Relaxed structures: I4/mmm Cs2HgO2(001) on Fm-3m MgO(100)

4 cells of Cs2HgO2(001) on 9 of MgO(100), with [100] along [011]; the film is strained by +1.9% and +1.9% in the plane and −1.1% along its normal. The learned potential PET-MAD placed the film on the substrate, for up to three pairs of terminations. DFT then relaxed up to 6 Å on each side of the interface, with the rest of the substrate held and the rest of the film rigid, and the same atoms of each slab alone.

The interface (24 Cs, 12 Hg, 81 Mg and 105 O atoms), relaxed in r2SCAN+rVV10:
222
Lattice="8.8772 0 0 0 8.8772 0 0 0 51.84" pbc="T T F"
O 1.477 1.479 6.637
O 4.436 1.479 6.637
O 7.396 1.479 6.637
O 1.477 4.438 6.637
O 4.436 4.438 6.637
O 7.396 4.438 6.637
O 1.477 7.397 6.637
O 4.436 7.397 6.637
O 7.396 7.397 6.637
Mg 2.956 0 6.653
Mg 5.915 0 6.653
Mg 8.875 0 6.653
Mg 2.956 2.959 6.653
Mg 5.915 2.959 6.653
Mg 8.875 2.959 6.653
Mg 2.956 5.918 6.653
Mg 5.915 5.918 6.653
Mg 8.875 5.918 6.653
Mg 1.477 1.479 8.741
Mg 4.436 1.479 8.741
Mg 7.395 1.479 8.741
Mg 1.477 4.439 8.741
Mg 4.436 4.439 8.741
Mg 7.395 4.439 8.741
Mg 1.477 7.397 8.741
Mg 4.436 7.397 8.741
Mg 7.395 7.397 8.741
O 2.956 -0.001 8.76
O 5.915 -0.001 8.76
O 8.874 -0.001 8.76
O 2.956 2.958 8.76
O 5.915 2.958 8.76
O 8.874 2.958 8.76
O 2.956 5.918 8.76
O 5.915 5.918 8.76
O 8.874 5.918 8.76
Mg 2.957 0 10.835
Mg 5.916 0 10.835
Mg 8.875 0 10.835
Mg 2.957 2.959 10.835
Mg 5.916 2.959 10.835
Mg 8.875 2.959 10.835
Mg 2.957 5.918 10.835
Mg 5.916 5.918 10.835
Mg 8.875 5.918 10.835
O 1.478 1.479 10.853
O 4.437 1.479 10.853
O 7.396 1.479 10.853
O 1.478 4.438 10.853
O 4.437 4.438 10.853
O 7.396 4.438 10.853
O 1.478 7.397 10.853
O 4.437 7.397 10.853
O 7.396 7.397 10.853
O 0 0 12.935
O 2.959 0 12.935
O 5.918 0 12.935
Mg 1.48 1.48 12.935
Mg 4.439 1.48 12.935
Mg 7.398 1.48 12.935
O 0 2.959 12.935
O 2.959 2.959 12.935
O 5.918 2.959 12.935
Mg 1.48 4.439 12.935
Mg 4.439 4.439 12.935
Mg 7.398 4.439 12.935
O 0 5.918 12.935
O 2.959 5.918 12.935
O 5.918 5.918 12.935
Mg 1.48 7.398 12.935
Mg 4.439 7.398 12.935
Mg 7.398 7.398 12.935
Mg 0 0 15.028
Mg 2.959 0 15.028
Mg 5.918 0 15.028
O 1.48 1.48 15.028
O 4.439 1.48 15.028
O 7.398 1.48 15.028
Mg 0 2.959 15.028
Mg 2.959 2.959 15.028
Mg 5.918 2.959 15.028
O 1.48 4.439 15.028
O 4.439 4.439 15.028
O 7.398 4.439 15.028
Mg 0 5.918 15.028
Mg 2.959 5.918 15.028
Mg 5.918 5.918 15.028
O 1.48 7.398 15.028
O 4.439 7.398 15.028
O 7.398 7.398 15.028
O 0 0 17.12
O 2.959 0 17.12
O 5.918 0 17.12
Mg 1.48 1.48 17.12
Mg 4.439 1.48 17.12
Mg 7.398 1.48 17.12
O 0 2.959 17.12
O 2.959 2.959 17.12
O 5.918 2.959 17.12
Mg 1.48 4.439 17.12
Mg 4.439 4.439 17.12
Mg 7.398 4.439 17.12
O 0 5.918 17.12
O 2.959 5.918 17.12
O 5.918 5.918 17.12
Mg 1.48 7.398 17.12
Mg 4.439 7.398 17.12
Mg 7.398 7.398 17.12
Mg 2.959 0.005 19.214
Mg 5.923 0.004 19.22
Mg 8.873 0.004 19.221
O 1.476 1.483 19.222
O 4.442 1.483 19.221
O 7.398 1.483 19.227
Mg 2.959 2.959 19.221
Mg 5.922 2.959 19.226
Mg 8.873 2.959 19.226
O 1.476 4.435 19.222
O 4.442 4.435 19.222
O 7.398 4.435 19.227
Mg 2.959 5.913 19.214
Mg 5.923 5.914 19.22
Mg 8.873 5.914 19.221
O 1.476 7.398 19.215
O 4.442 7.398 19.215
O 7.398 7.398 19.222
O 2.959 0.005 21.29
O 5.923 0.004 21.32
O 8.873 0.004 21.32
Mg 1.472 1.487 21.327
Mg 4.446 1.487 21.326
O 2.959 2.959 21.319
O 5.921 2.959 21.346
O 8.875 2.959 21.347
Mg 1.472 4.431 21.327
Mg 4.446 4.431 21.326
O 2.959 5.913 21.29
O 5.923 5.914 21.32
O 8.873 5.914 21.321
Mg 1.473 7.398 21.299
Mg 4.445 7.398 21.298
Mg 7.398 7.398 21.327
Mg 7.398 1.489 21.355
Mg 7.398 4.43 21.355
Mg 2.959 5.937 23.332
Mg 2.959 8.858 23.331
O 4.425 1.465 23.449
Mg 2.96 2.959 23.404
O 4.425 4.453 23.45
Mg 0.019 5.936 23.407
Mg 5.899 5.936 23.405
O 1.494 7.398 23.392
O 4.425 7.398 23.39
Mg 0.019 8.86 23.407
Mg 5.899 8.86 23.404
O 1.494 1.465 23.45
O 7.397 1.467 23.502
Mg 0.022 2.959 23.505
Mg 5.897 2.959 23.498
O 1.494 4.454 23.451
O 7.397 4.451 23.502
O 7.397 7.398 23.455
Cs 2.948 0.733 26.537
Cs 2.942 5.173 26.536
Cs 7.38 0.723 26.61
Cs 7.379 5.182 26.611
O 5.147 2.949 26.798
O 0.717 2.951 26.785
O 0.719 7.388 26.864
O 5.16 7.388 26.866
Hg 0.725 2.955 28.754
Hg 5.16 2.954 28.766
Hg 0.728 7.393 28.824
Hg 5.162 7.393 28.827
O 0.733 2.958 30.722
O 5.172 2.959 30.733
O 0.735 7.398 30.791
O 5.165 7.397 30.793
Cs 2.947 0.74 31.128
Cs 7.385 0.74 31.128
Cs 2.947 5.179 31.128
Cs 7.385 5.179 31.128
Cs 0.727 2.96 33.615
Cs 5.166 2.96 33.615
Cs 0.727 7.399 33.615
Cs 5.166 7.399 33.615
O 2.946 0.74 33.993
O 7.385 0.74 33.993
O 2.946 5.179 33.993
O 7.385 5.179 33.993
Hg 2.946 0.74 35.975
Hg 7.385 0.74 35.975
Hg 2.946 5.179 35.975
Hg 7.385 5.179 35.975
O 2.947 0.74 37.957
O 7.385 0.74 37.957
O 2.947 5.179 37.957
O 7.385 5.179 37.957
Cs 0.727 2.96 38.335
Cs 5.166 2.96 38.335
Cs 0.727 7.398 38.335
Cs 5.166 7.398 38.335
Cs 2.947 0.741 40.822
Cs 7.385 0.741 40.822
Cs 2.947 5.179 40.822
Cs 7.385 5.179 40.822
O 0.727 2.96 41.2
O 5.166 2.96 41.2
O 0.727 7.398 41.2
O 5.166 7.398 41.2
Hg 0.731 2.965 43.167
Hg 5.169 2.965 43.167
Hg 0.731 7.404 43.167
Hg 5.169 7.404 43.167
O 0.735 2.97 45.131
O 5.173 2.97 45.131
O 0.735 7.409 45.131
O 5.173 7.409 45.131
Cs 2.95 0.747 45.632
Cs 7.389 0.747 45.632
Cs 2.95 5.186 45.632
Cs 7.389 5.186 45.632

The strained slab of I4/mmm Cs2HgO2(001) alone (24 Cs, 12 Hg and 24 O atoms), relaxed in r2SCAN+rVV10:
60
Lattice="8.8772 0 0 0 8.8772 0 0 0 33.6" pbc="T T F"
Cs 2.937 0.729 7.222
Cs 7.376 0.726 7.222
Cs 2.938 5.162 7.222
Cs 7.376 5.167 7.221
O 0.726 2.953 7.648
O 5.16 2.953 7.648
O 0.722 7.392 7.647
O 5.165 7.391 7.648
Hg 0.716 2.945 9.613
Hg 5.155 2.945 9.613
Hg 0.716 7.384 9.612
Hg 5.155 7.384 9.612
O 0.708 2.938 11.579
O 5.15 2.938 11.579
O 0.711 7.377 11.578
O 5.147 7.377 11.579
Cs 2.933 0.719 11.962
Cs 7.372 0.719 11.962
Cs 2.933 5.157 11.962
Cs 7.372 5.157 11.962
Cs 0.714 2.938 14.449
Cs 5.152 2.938 14.449
Cs 0.714 7.377 14.449
Cs 5.152 7.377 14.449
O 2.933 0.719 14.827
O 7.372 0.719 14.827
O 2.933 5.157 14.827
O 7.372 5.157 14.827
Hg 2.933 0.719 16.809
Hg 7.372 0.719 16.809
Hg 2.933 5.157 16.809
Hg 7.372 5.157 16.809
O 2.933 0.719 18.791
O 7.372 0.719 18.791
O 2.933 5.157 18.791
O 7.372 5.157 18.791
Cs 0.714 2.938 19.169
Cs 5.153 2.938 19.169
Cs 0.714 7.377 19.169
Cs 5.153 7.377 19.169
Cs 2.933 0.719 21.656
Cs 7.372 0.719 21.656
Cs 2.933 5.157 21.656
Cs 7.372 5.157 21.656
O 0.714 2.938 22.034
O 5.152 2.938 22.034
O 0.714 7.377 22.034
O 5.152 7.377 22.034
Hg 0.717 2.943 24.001
Hg 5.156 2.943 24.001
Hg 0.717 7.382 24.001
Hg 5.156 7.382 24.001
O 0.721 2.949 25.965
O 5.16 2.949 25.965
O 0.721 7.387 25.965
O 5.16 7.387 25.965
Cs 2.937 0.725 26.466
Cs 7.375 0.725 26.466
Cs 2.937 5.164 26.466
Cs 7.375 5.164 26.466
